Relaxed point defects in Mn2GeO4 (Pbam)

Each is one defect in a periodic cell, named by the atoms that it adds and removes. Nearby atoms may have rearranged, and its site needn't be the most stable one. Unless it was free, the lattice is the bulk crystal's, which may come from another functional.

One O vacancy (Ge16Mn32O63), relaxed in r2SCAN+U:
111
Lattice="0 9.3518 5.8862 0 -18.7036 0 10.5014 -9.3518 -11.7724" pbc="T T T"
O 9.821 -26.314 -10.301
O 9.878 -17.095 -10.301
Ge 10.5 -9.365 -10.301
O 9.3 -9.766 -8.853
O 9.087 -23.778 -8.83
Mn 10.144 -21.718 -8.802
Mn 8.228 -17.094 -8.834
O 9.093 -14.461 -8.836
Mn 10.186 -12.404 -8.841
Mn 8.203 -7.708 -8.833
O 9.241 -19.119 -8.705
O 7.19 -15.777 -7.353
Ge 7.876 -14.047 -7.366
O 8.56 -12.312 -7.376
O 9.828 -7.601 -7.383
O 7.19 -6.425 -7.363
Ge 7.876 -4.695 -7.35
O 8.561 -21.664 -7.341
O 9.828 -16.953 -7.334
O 9.241 -9.767 -6.011
Mn 7.567 -20.362 -5.883
O 9.299 -19.118 -5.864
O 6.469 -18.308 -5.885
Mn 8.202 -17.059 -5.884
Mn 5.575 -15.677 -5.885
O 9.087 -14.426 -5.886
O 6.687 -13.607 -5.875
Mn 10.144 -12.366 -5.915
Mn 7.543 -11 -5.902
O 6.448 -8.941 -5.883
Mn 8.228 -7.742 -5.883
Mn 5.568 -6.325 -5.881
O 9.093 -5.109 -5.881
O 6.662 -4.295 -5.884
Mn 10.186 -3.053 -5.875
Ge 5.261 -18.703 -4.415
O 4.576 -16.963 -4.415
O 7.195 -15.766 -4.415
Ge 7.888 -14.031 -4.415
O 8.639 -12.273 -4.415
O 5.95 -11.09 -4.415
Ge 5.247 -9.347 -4.415
O 4.55 -7.602 -4.415
O 7.208 -6.447 -4.415
Ge 7.881 -4.704 -4.415
O 8.554 -2.958 -4.415
O 5.927 -1.757 -4.415
O 6.687 -13.606 -2.955
O 3.827 -5.011 -2.968
O 4.062 -19.11 -2.942
Mn 2.956 -17.044 -2.929
Mn 5.575 -15.677 -2.945
O 3.843 -14.42 -2.935
Mn 4.933 -12.374 -2.945
Mn 7.543 -11.001 -2.928
O 4.043 -9.758 -2.945
O 6.448 -8.941 -2.947
Mn 2.93 -7.705 -2.946
Mn 5.568 -6.325 -2.949
O 6.662 -4.295 -2.946
Mn 4.923 -3.009 -2.947
Mn 7.567 -1.658 -2.947
O 6.469 0.396 -2.945
O 4.568 -16.957 -1.466
Ge 2.619 -14.005 -1.47
O 3.303 -12.264 -1.474
O 5.937 -11.096 -1.47
Ge 5.255 -9.348 -1.475
O 4.568 -7.605 -1.477
O 1.951 -6.39 -1.495
Ge 2.619 -4.653 -1.473
O 3.303 -2.912 -1.47
O 5.937 -1.744 -1.474
Ge 5.255 0.004 -1.469
O 1.951 -15.742 -1.449
O 1.283 -8.958 -0.149
Mn 0.314 -15.67 0.005
O 3.827 -14.363 0.024
O 1.387 -13.584 0.005
Mn 4.923 -12.36 0.004
Mn 2.3 -10.953 -0.025
O 4.062 -9.758 -0.002
Mn 2.957 -7.692 -0.015
Mn 0.329 -6.387 0.005
O 3.843 -5.068 -0.009
O 1.424 -4.278 0.004
Mn 4.933 -3.023 0.001
Mn 2.299 -1.653 0.01
O 4.043 -0.406 0.001
O 1.214 0.372 0.028
Mn 2.93 1.647 0.002
Ge 2.592 -13.987 1.471
O 3.192 -12.189 1.471
Ge 0.047 -9.532 1.472
O 1.955 -6.425 1.471
Ge 2.631 -4.678 1.471
O 3.318 -2.937 1.471
O 0.68 -1.773 1.471
O 1.936 2.964 1.471
Mn 0.329 -6.386 2.937
O 1.424 -4.279 2.938
Mn 2.299 -1.653 2.932
O 1.214 0.372 2.914
Mn 0.314 3.033 2.937
O 1.387 5.12 2.937
Mn 2.3 -10.953 2.968
O 1.282 -8.958 3.091
Ge 0.002 -9.356 4.437
O 0.674 -1.776 4.435
Ge 0.002 -0.004 4.392
O 0.674 7.576 4.393
